Relaxed structures from a DFT study of an adlayer of iPr-dad on Ni/Si-terminated NiSi(111)

They can include metastable forms and reference structures, such as a clean host or a free molecule. Learned potentials proposed many of the starting structures, and made any amorphous part.

A slab (C32H64N8Ni56Si64), relaxed in rev-vdW-DF2 with the first 68 atoms held:
224
Lattice="12.7812 0 0 -2.3901 12.0786 0 0 0 27.5" pbc="T T F"
Si 12.391 1.375 6
Si 5.402 4.395 6
Si 11.195 7.415 6
Si 4.207 10.434 6
Ni 7.761 0.351 6.214
Ni 0.773 3.371 6.214
Ni 6.566 6.391 6.214
Ni -0.422 9.41 6.214
Si 2.795 2.331 6.349
Si 8.588 5.351 6.349
Si 1.6 8.37 6.349
Si 7.393 11.39 6.349
Si 8.068 2.721 6.425
Si 1.08 5.741 6.425
Si 6.873 8.76 6.425
Si -0.115 11.78 6.425
Ni 10.09 1.681 6.56
Ni 3.102 4.701 6.56
Ni 8.895 7.721 6.56
Ni 1.907 10.74 6.56
Si 5.46 0.657 6.774
Si 11.253 3.677 6.774
Si 4.265 6.697 6.774
Si 10.058 9.716 6.774
Ni 4.741 2.824 7.511
Ni 10.534 5.844 7.511
Ni 3.546 8.863 7.511
Ni 9.339 11.883 7.511
Ni 1.213 1.257 7.78
Ni 7.007 4.277 7.78
Ni 0.018 7.296 7.78
Ni 5.811 10.316 7.78
Si 7.483 0.404 8.517
Si 0.494 3.424 8.517
Si 6.288 6.443 8.517
Si -0.701 9.463 8.517
Ni 8.646 2.4 8.731
Ni 1.658 5.42 8.731
Ni 7.451 8.439 8.731
Ni 0.463 11.459 8.731
Si 10.668 1.36 8.866
Si 3.16 1.75 8.942
Si 3.68 4.379 8.866
Si 8.953 4.77 8.942
Si 9.473 7.399 8.866
Si 1.965 7.789 8.942
Si 2.485 10.419 8.866
Si 7.758 10.809 8.942
Ni 5.182 0.71 9.077
Ni 10.975 3.73 9.077
Ni 3.987 6.749 9.077
Ni 9.78 9.769 9.077
Si 6.345 2.706 9.291
Si -0.643 5.725 9.291
Si 5.15 8.745 9.291
Si -1.838 11.765 9.291
Ni -0.167 1.853 10.028
Ni 5.627 4.873 10.028
Ni -1.362 7.892 10.028
Ni 4.432 10.912 10.028
Ni 9.087 0.286 10.296
Ni 2.099 3.305 10.296
Ni 7.892 6.325 10.296
Ni 0.903 9.345 10.296
Si 8.368 2.453 11.033
Si 1.38 5.472 11.033
Si 7.173 8.492 11.033
Si 0.185 11.512 11.033
Ni 3.72 1.45 11.236
Ni 9.551 4.457 11.242
Ni 2.521 7.489 11.226
Ni 8.354 10.486 11.241
Si 5.712 0.376 11.391
Si 11.553 3.384 11.432
Si 4.503 6.399 11.41
Si 10.355 9.408 11.442
Si 11.033 0.778 11.458
Si 4.023 3.81 11.514
Si 9.838 6.819 11.48
Si 2.834 9.853 11.484
Ni -2.135 11.779 11.55
Ni 6.046 2.746 11.583
Ni -0.922 5.747 11.596
Ni 4.853 8.775 11.568
Si 1.444 1.718 11.738
Si 7.276 4.709 11.701
Si 0.241 7.778 11.741
Si 6.077 10.746 11.692
Ni 7.638 0.853 12.528
Ni 6.449 6.883 12.524
Ni 0.632 3.95 12.714
Ni -0.566 9.982 12.722
Ni 9.945 2.301 12.837
Ni 8.768 8.358 12.884
Ni 1.813 11.418 12.908
Ni 2.985 5.364 12.953
Si 3.382 1.38 13.597
Si 9.193 4.371 13.612
Si 2.159 7.434 13.565
Si 8.014 10.413 13.614
Ni 11.486 0.424 13.731
Ni 10.294 6.458 13.732
Ni 3.364 9.441 13.721
Ni 4.533 3.404 13.783
Ni 6.875 4.491 13.845
Ni 5.704 10.539 13.838
Ni 1.063 1.684 13.905
Ni -0.155 7.752 13.891
Si -1.627 11.59 13.853
Si 6.512 2.303 13.999
Si -0.359 5.565 14.028
Si 5.005 5.7 14.032
Si 5.356 8.355 13.955
Si 3.831 11.733 14.026
Si 11.84 2.709 14.091
Si 9.21 0.519 14.174
Si 8.004 6.549 14.197
Si 2.302 3.586 14.328
Si 10.61 8.748 14.255
Si 1.146 9.683 14.287
N 5.496 7.109 15.436
N 6.736 1.018 15.46
N 11.718 3.512 15.66
C 8.225 1.006 15.796
C 6.971 7.022 15.815
H 2.723 7.512 15.846
C -0.367 4.781 15.851
H 3.952 1.224 15.957
H 8.491 2.045 16.032
N 10.521 9.353 15.973
N 0.696 9.972 15.974
H 7.772 9.973 16.042
H 9.002 4.118 16.11
H 3.219 5.833 16.064
H 7.265 8.04 16.091
N 1.941 3.909 16.159
H 2.147 11.647 16.203
H 10.417 2.094 16.347
H 0.612 7.24 16.336
C -1.674 10.558 16.317
C -0.353 10.863 16.256
H -0.994 5.486 16.422
C 3.263 6.832 16.507
H -0.089 11.901 16.479
C 4.561 0.589 16.61
H 3.677 2.909 16.643
C 0.881 4.552 16.597
H 9.144 7.94 16.596
H 4.418 9.433 16.605
C 10.817 3.05 16.723
C 4.683 7.275 16.696
H 10.448 11.357 16.69
C 5.974 1.068 16.755
H 5.778 3.23 16.807
H 6.838 5.07 16.845
C 9.483 8.927 16.939
H 2.244 8.977 16.904
H 5.807 11.162 16.88
C 8.476 0.15 16.994
C 9.661 4.01 16.986
C 7.149 6.125 16.996
C 8.312 9.898 16.999
C 1.189 9.174 17.127
H 1.564 1.553 17.24
C 2.839 3.323 17.214
H 10.019 5.019 17.247
C 0.423 7.856 17.23
H -0.649 8.057 17.254
C 4.796 8.668 17.303
H 8.633 10.914 17.271
H 6.45 0.315 17.405
C 6.136 2.412 17.45
H 5.132 6.583 17.424
H 2.759 6.813 17.48
H 4.101 0.564 17.604
H 5.836 8.899 17.558
H 7.19 2.592 17.7
H 0.898 4.848 17.654
H 9.063 3.635 17.828
H 4.202 4.923 17.836
H 7.612 9.557 17.772
H 12.257 1.93 17.902
C 2.079 2.22 17.946
C 11.511 2.722 18.041
N 8.909 0.626 18.099
N 7.566 6.559 18.124
H 0.706 7.286 18.132
C 3.411 4.292 18.249
H 4.206 8.712 18.234
H 5.567 2.416 18.392
C 10.032 8.758 18.365
H 11.999 3.611 18.474
H 10.697 7.892 18.466
C 1.157 9.916 18.467
H 1.807 10.801 18.464
H 2.766 1.629 18.567
H 1.331 2.662 18.616
H 2.64 4.931 18.705
H 10.578 9.659 18.687
H 0.138 10.229 18.739
H 10.756 2.363 18.752
H 7.382 4.601 18.934
H 9.185 8.599 19.046
H 6.384 10.764 18.96
H 3.853 3.697 19.061
C 7.552 5.646 19.268
H 1.521 9.237 19.252
C 6.541 11.818 19.265
H 9.73 5.502 19.397
H 8.723 11.722 19.351
H 5.421 5.959 19.657
H 4.408 12.069 19.675
C 8.869 5.718 20.042
C 7.87 11.928 20.012
C 7.766 0.146 20.175
C 6.386 6.061 20.174
H 10.385 0.861 20.427
H 7.848 1.212 20.443
H 9.005 6.721 20.473
H 6.503 7.113 20.478
H 7.897 11.208 20.843
H 8.862 4.987 20.864
H 6.362 5.435 21.079
H 5.386 11.628 21.1

A slab (C40H80N10Ni56Si64), relaxed in rev-vdW-DF2 with the first 68 atoms held:
250
Lattice="12.7812 0 0 -2.3901 12.0786 0 0 0 27.5" pbc="T T F"
Si 12.391 1.375 6
Si 5.402 4.395 6
Si 11.195 7.415 6
Si 4.207 10.434 6
Ni 7.761 0.351 6.214
Ni 0.773 3.371 6.214
Ni 6.566 6.391 6.214
Ni -0.422 9.41 6.214
Si 2.795 2.331 6.349
Si 8.588 5.351 6.349
Si 1.6 8.37 6.349
Si 7.393 11.39 6.349
Si 8.068 2.721 6.425
Si 1.08 5.741 6.425
Si 6.873 8.76 6.425
Si -0.115 11.78 6.425
Ni 10.09 1.681 6.56
Ni 3.102 4.701 6.56
Ni 8.895 7.721 6.56
Ni 1.907 10.74 6.56
Si 5.46 0.657 6.774
Si 11.253 3.677 6.774
Si 4.265 6.697 6.774
Si 10.058 9.716 6.774
Ni 4.741 2.824 7.511
Ni 10.534 5.844 7.511
Ni 3.546 8.863 7.511
Ni 9.339 11.883 7.511
Ni 1.213 1.257 7.78
Ni 7.007 4.277 7.78
Ni 0.018 7.296 7.78
Ni 5.811 10.316 7.78
Si 7.483 0.404 8.517
Si 0.494 3.424 8.517
Si 6.288 6.443 8.517
Si -0.701 9.463 8.517
Ni 8.646 2.4 8.731
Ni 1.658 5.42 8.731
Ni 7.451 8.439 8.731
Ni 0.463 11.459 8.731
Si 10.668 1.36 8.866
Si 3.16 1.75 8.942
Si 3.68 4.379 8.866
Si 8.953 4.77 8.942
Si 9.473 7.399 8.866
Si 1.965 7.789 8.942
Si 2.485 10.419 8.866
Si 7.758 10.809 8.942
Ni 5.182 0.71 9.077
Ni 10.975 3.73 9.077
Ni 3.987 6.749 9.077
Ni 9.78 9.769 9.077
Si 6.345 2.706 9.291
Si -0.643 5.725 9.291
Si 5.15 8.745 9.291
Si -1.838 11.765 9.291
Ni -0.167 1.853 10.028
Ni 5.627 4.873 10.028
Ni -1.362 7.892 10.028
Ni 4.432 10.912 10.028
Ni 9.087 0.286 10.296
Ni 2.099 3.305 10.296
Ni 7.892 6.325 10.296
Ni 0.903 9.345 10.296
Si 8.368 2.453 11.033
Si 1.38 5.472 11.033
Si 7.173 8.492 11.033
Si 0.185 11.512 11.033
Ni 9.506 4.462 11.258
Ni 2.536 7.501 11.296
Ni 8.313 10.502 11.252
Si 5.804 0.383 11.391
Ni 3.74 1.463 11.35
Si 11.492 3.356 11.422
Si 4.066 3.794 11.396
Si 4.543 6.421 11.369
Si 10.306 9.418 11.422
Si 2.913 9.817 11.356
Si 11.016 0.786 11.501
Ni 6.087 2.72 11.546
Ni -0.926 5.704 11.544
Si 9.824 6.825 11.453
Ni 4.894 8.736 11.524
Ni -2.115 11.8 11.616
Si 0.218 7.713 11.679
Si 1.427 1.703 11.768
Si 6.011 10.786 11.817
Si 7.24 4.752 11.893
Ni 0.612 3.884 12.64
Ni 6.48 6.881 12.597
Ni -0.587 9.987 12.595
Ni 7.724 0.904 12.685
Ni 1.764 11.333 12.653
Ni 2.877 5.278 12.818
Ni 8.75 8.351 12.906
Ni 9.951 2.325 12.973
Ni 3.456 9.346 13.52
Ni 4.595 3.285 13.562
Si 9.231 4.465 13.607
Ni 10.492 6.431 13.581
Si 7.976 10.42 13.579
Ni 11.511 0.426 13.715
Si 1.269 9.424 13.682
Si 6.807 2.649 13.799
Si 4.857 5.625 13.773
Ni -0.198 7.768 13.834
Si 5.608 8.554 13.798
Si 2.419 3.317 13.939
Si 3.682 11.791 13.866
Ni 0.981 1.63 13.968
Si -0.084 5.586 14.001
Si 2.181 7.212 13.976
Si 4.018 1.087 14.05
Ni 5.628 10.727 14.114
Si -1.666 11.365 14.052
Si 11.873 2.85 14.163
Ni 6.933 4.88 14.3
Si 10.556 8.756 14.298
Si 9.335 0.498 14.435
Si 8.453 6.757 14.589
N 1.567 0.297 15.42
H 5.175 7.253 15.415
C 4.707 6.183 15.601
C 2.991 0.648 15.68
H 9.282 3.168 15.714
N -0.707 3.594 15.806
N 2.555 7.275 15.784
H 11.679 0.786 15.879
C -0.323 4.986 15.86
N 5.643 5.206 15.916
H 0.728 9.775 15.86
H 2.923 1.698 16.036
H 11.541 5.625 15.961
H 2.988 10.085 16.033
N 9.011 0.105 16.142
H 4.674 2.671 16.072
H -0.053 8.2 16.144
H 7.216 9.301 16.136
H 9.032 9.519 16.129
H 9.849 4.77 16.195
N 8.999 7.412 16.205
C 9.737 8.672 16.154
C 5.797 10.977 16.165
H 9.477 11.15 16.215
H 7.429 2.392 16.343
C 3.522 6.528 16.323
C 9.754 3.731 16.527
C 0.692 8.905 16.54
C 12.12 0.061 16.585
H 7.848 5.137 16.583
H 4.824 11.186 16.641
C 0.818 0.285 16.735
H 4.842 0.436 16.785
H 3.4 3.741 16.751
C 2.051 8.288 16.766
C 6.451 9.752 16.791
C 3.781 0.123 16.877
H 11.147 2.116 16.866
C 11.126 3.206 16.876
C 4.398 3.299 16.926
H 4.098 8.986 16.865
C 3.084 9.394 16.883
H 0.798 2.442 17.034
C 0.491 5.427 17.031
H 6.655 0.987 17.069
H 9.578 1.774 17.135
C 5.466 4.362 17.105
C 7.468 1.707 17.203
H 6.417 3.84 17.206
C 8.822 1.019 17.267
H 0.293 6.487 17.284
H -1.157 11.5 17.261
H 9.09 3.712 17.393
H 3.484 6.396 17.406
C 10.589 8.851 17.374
C 7.876 5.749 17.486
H 6.99 6.387 17.479
C 9.031 6.686 17.514
H 0.345 9.334 17.489
H 11.638 0.164 17.564
C 1.07 1.527 17.569
H 9.992 6.143 17.584
H -1.498 8.024 17.614
H 2.014 7.74 17.728
H 4.335 2.673 17.832
N 1.182 4.674 17.794
H 2.933 9.948 17.816
H 2.104 1.623 17.91
N 6.28 9.092 17.884
N 0.918 11.735 17.966
H 7.27 2.278 18.125
N 10.4 9.85 18.139
C 11.383 3.611 18.333
C 5.201 5.091 18.445
H 7.87 5.104 18.376
H 5.497 6.141 18.436
H 0.454 1.451 18.479
H 11.251 4.692 18.484
H 3.702 11.795 18.461
C 9.097 0.411 18.636
H 7.581 11.828 18.597
H -0.419 3.32 18.71
H 4.146 5.035 18.72
H 3.905 7.948 18.707
H 8.306 8.42 18.66
C 8.843 7.484 18.832
H 10.606 3.107 18.933
H 4.864 10.361 18.855
H 2.426 5.928 18.956
C 5.474 9.466 19.044
H 5.856 11.925 19.022
H 5.449 1.226 19.134
C 1.623 5.181 19.11
H -1 10.956 19.11
C 1.661 11.65 19.227
C 5.464 0.132 19.253
H 5.768 4.595 19.251
H -0.049 6.582 19.326
H -0.017 8.663 19.287
H 9.303 1.218 19.358
H 2.945 3.462 19.351
H 9.781 7.678 19.354
C -1.663 10.116 19.377
H 8.221 6.873 19.506
C 4.533 8.345 19.508
H 1.694 10.572 19.486
C 2.191 4.017 19.921
C 0.526 5.872 19.928
H 5.11 7.514 19.937
C -0.777 9.03 19.988
H 7.231 10.418 19.984
H 9.522 11.46 19.994
H 3.253 1.372 20.145
H 1.385 3.313 20.18
C 6.419 9.73 20.231
H 3.551 11.983 20.218
C 3.251 0.288 20.328
H -0.175 5.134 20.345
H -1.357 8.169 20.35
H 3.871 8.736 20.299
C 10.115 10.634 20.412
H -0.182 12.04 20.384
H 6.868 8.783 20.563
H 9.424 9.837 20.723
H 0.973 6.428 20.767
H 2.648 4.376 20.857
H -0.241 9.447 20.856
H 5.846 10.151 21.073
H 3.726 0.108 21.305
H -2.143 10.999 21.31

A slab (C40H80N10Ni56Si64), relaxed in rev-vdW-DF2 with the first 68 atoms held:
250
Lattice="12.7812 0 0 -2.3901 12.0786 0 0 0 27.5" pbc="T T F"
Si 12.391 1.375 6
Si 5.402 4.395 6
Si 11.195 7.415 6
Si 4.207 10.434 6
Ni 7.761 0.351 6.214
Ni 0.773 3.371 6.214
Ni 6.566 6.391 6.214
Ni -0.422 9.41 6.214
Si 2.795 2.331 6.349
Si 8.588 5.351 6.349
Si 1.6 8.37 6.349
Si 7.393 11.39 6.349
Si 8.068 2.721 6.425
Si 1.08 5.741 6.425
Si 6.873 8.76 6.425
Si -0.115 11.78 6.425
Ni 10.09 1.681 6.56
Ni 3.102 4.701 6.56
Ni 8.895 7.721 6.56
Ni 1.907 10.74 6.56
Si 5.46 0.657 6.774
Si 11.253 3.677 6.774
Si 4.265 6.697 6.774
Si 10.058 9.716 6.774
Ni 4.741 2.824 7.511
Ni 10.534 5.844 7.511
Ni 3.546 8.863 7.511
Ni 9.339 11.883 7.511
Ni 1.213 1.257 7.78
Ni 7.007 4.277 7.78
Ni 0.018 7.296 7.78
Ni 5.811 10.316 7.78
Si 7.483 0.404 8.517
Si 0.494 3.424 8.517
Si 6.288 6.443 8.517
Si -0.701 9.463 8.517
Ni 8.646 2.4 8.731
Ni 1.658 5.42 8.731
Ni 7.451 8.439 8.731
Ni 0.463 11.459 8.731
Si 10.668 1.36 8.866
Si 3.16 1.75 8.942
Si 3.68 4.379 8.866
Si 8.953 4.77 8.942
Si 9.473 7.399 8.866
Si 1.965 7.789 8.942
Si 2.485 10.419 8.866
Si 7.758 10.809 8.942
Ni 5.182 0.71 9.077
Ni 10.975 3.73 9.077
Ni 3.987 6.749 9.077
Ni 9.78 9.769 9.077
Si 6.345 2.706 9.291
Si -0.643 5.725 9.291
Si 5.15 8.745 9.291
Si -1.838 11.765 9.291
Ni -0.167 1.853 10.028
Ni 5.627 4.873 10.028
Ni -1.362 7.892 10.028
Ni 4.432 10.912 10.028
Ni 9.087 0.286 10.296
Ni 2.099 3.305 10.296
Ni 7.892 6.325 10.296
Ni 0.903 9.345 10.296
Si 8.368 2.453 11.033
Si 1.38 5.472 11.033
Si 7.173 8.492 11.033
Si 0.185 11.512 11.033
Ni 9.526 4.451 11.21
Ni 8.318 10.496 11.246
Ni 3.716 1.464 11.29
Ni 2.518 7.509 11.285
Si 5.769 0.385 11.395
Si 11.521 3.361 11.428
Si 4.539 6.412 11.382
Si 9.833 6.819 11.444
Si 10.317 9.415 11.419
Si 2.883 9.84 11.368
Si 11.023 0.776 11.499
Si 4.081 3.797 11.487
Ni -0.919 5.709 11.546
Ni 4.866 8.741 11.512
Ni 6.052 2.722 11.596
Ni -2.115 11.791 11.641
Si 1.408 1.698 11.748
Si 0.21 7.729 11.713
Si 7.244 4.739 11.794
Si 6.017 10.762 11.803
Ni -0.554 9.973 12.546
Ni 7.722 0.864 12.641
Ni 6.52 6.918 12.642
Ni 0.621 3.912 12.7
Ni 1.75 11.375 12.698
Ni 2.922 5.31 12.821
Ni 9.962 2.306 12.946
Ni 8.766 8.36 12.873
Si 9.302 4.472 13.536
Ni 3.385 9.37 13.527
Ni 10.501 6.457 13.576
Si 7.958 10.406 13.572
Ni 11.503 0.415 13.726
Si 2.549 3.207 13.716
Si 6.904 2.599 13.79
Si 5.447 8.505 13.787
Si 1.223 9.467 13.777
Si 4.865 5.859 13.86
Ni -0.198 7.772 13.881
Si 3.673 11.808 13.884
Ni 1.006 1.588 13.958
Ni 4.753 3.469 13.968
Ni 7.001 4.829 14.033
Si 2.2 7.224 13.995
Si -0.133 5.579 14.091
Ni 5.608 10.691 14.095
Si -1.679 11.285 14.06
Si 4.013 1.11 14.17
Si 11.885 2.825 14.168
Si 9.296 0.489 14.428
Si 10.508 8.746 14.367
Si 8.384 6.721 14.468
N 1.515 0.237 15.457
H 9.039 3.032 15.582
C 4.633 5.792 15.73
C 2.926 0.614 15.767
H 11.616 0.637 15.817
N 11.939 3.533 15.839
N 4.976 4.378 15.798
C -0.542 4.94 15.934
H 11.288 5.543 15.883
N 2.567 7.205 15.867
H 9.657 4.644 15.952
H 0.698 9.743 16.047
N 8.901 0.135 16.134
H 2.84 1.661 16.125
H 2.392 3.411 16.109
N 8.806 7.297 16.136
H 7.221 9.375 16.074
H 2.96 10.021 16.097
C 5.738 10.971 16.133
H 9.411 10.985 16.104
H 5.433 6.43 16.193
H -0.06 8.147 16.189
C 9.594 8.529 16.181
H 8.918 9.396 16.183
H 7.163 2.394 16.4
C 9.528 3.633 16.355
H 7.294 5.118 16.391
C 3.469 6.425 16.403
C 9.636 11.964 16.518
H 10.886 1.981 16.622
H 4.759 11.137 16.611
C 0.711 0.126 16.744
H 4.73 2.569 16.731
C 0.668 8.824 16.657
C 6.444 9.773 16.745
C 10.881 3.065 16.763
H 6.471 0.866 16.948
C 4.438 3.614 16.926
C 2.044 8.219 16.856
H 4.086 8.943 16.936
C 3.683 0.11 16.984
H 4.712 0.518 16.965
C 2.932 3.717 17.024
C 3.066 9.337 16.951
C 7.223 1.626 17.186
H 9.321 1.811 17.227
H 0.575 2.255 17.172
H 8.846 3.71 17.204
H 2.612 4.747 17.203
C 0.07 5.498 17.177
H -0.054 6.595 17.225
H -1.263 11.325 17.244
C 8.61 1.009 17.274
C 7.47 5.649 17.341
H 9.61 5.823 17.42
C 8.724 6.48 17.386
C 10.436 8.657 17.406
H 6.622 6.315 17.548
H 3.532 6.472 17.497
H 9.095 12.038 17.468
H 11.118 7.814 17.628
H 0.298 9.155 17.637
C 0.861 1.32 17.669
H 2.026 7.669 17.812
N 6.324 9.084 17.824
H 2.535 3.149 17.868
H 2.902 9.896 17.879
N 0.82 11.629 18.028
H 1.868 1.408 18.077
H 6.953 2.088 18.143
H 7.516 4.898 18.138
N 0.558 4.871 18.178
N 10.278 9.66 18.175
C 11.031 3.31 18.269
C 5.012 3.993 18.302
H 6.072 3.755 18.38
H 0.192 1.163 18.529
H 10.811 4.356 18.517
H 4.896 5.065 18.513
C 8.86 0.353 18.624
H 3.595 11.702 18.585
H 7.457 11.95 18.644
H 12.015 3.063 18.664
H 8.17 8.157 18.688
H 10.271 2.697 18.779
C 8.674 7.191 18.76
H 3.949 7.793 18.754
H 4.78 10.117 18.913
H 5.713 11.687 18.872
C 5.521 9.308 19.021
H 4.476 3.439 19.089
H -0.977 10.631 19.098
H 5.329 1.141 19.226
H 0.883 6.716 19.181
H 9.658 7.309 19.219
C 1.532 11.573 19.308
C 5.338 0.049 19.358
H 8.831 1.12 19.415
H 3.018 5.443 19.39
C 0.836 5.626 19.399
H 8.085 6.551 19.438
C 4.772 8.035 19.431
H -0.444 8.134 19.353
C -1.747 9.9 19.4
H 5.469 7.184 19.462
H 1.551 10.501 19.595
H 7.23 10.374 19.918
C 2.161 5.203 20.028
H 11.516 5.72 20.018
H 9.623 11.465 19.959
H 3.099 1.322 20.147
C -1.032 8.725 20.066
H 2.165 4.117 20.21
C 6.468 9.641 20.192
H 3.401 11.91 20.337
C 3.083 0.241 20.36
C -0.292 5.4 20.414
H 4.344 8.165 20.438
C 10.102 10.582 20.406
H -0.353 11.997 20.371
H 6.98 8.73 20.531
H 11.042 8.05 20.57
H -0.36 4.334 20.678
H 9.313 9.886 20.726
H -0.335 9.102 20.832
H 2.303 5.718 20.991
H 5.882 10.039 21.036
H -0.087 5.974 21.33
H -2.125 10.899 21.303
H 3.512 0.085 21.361
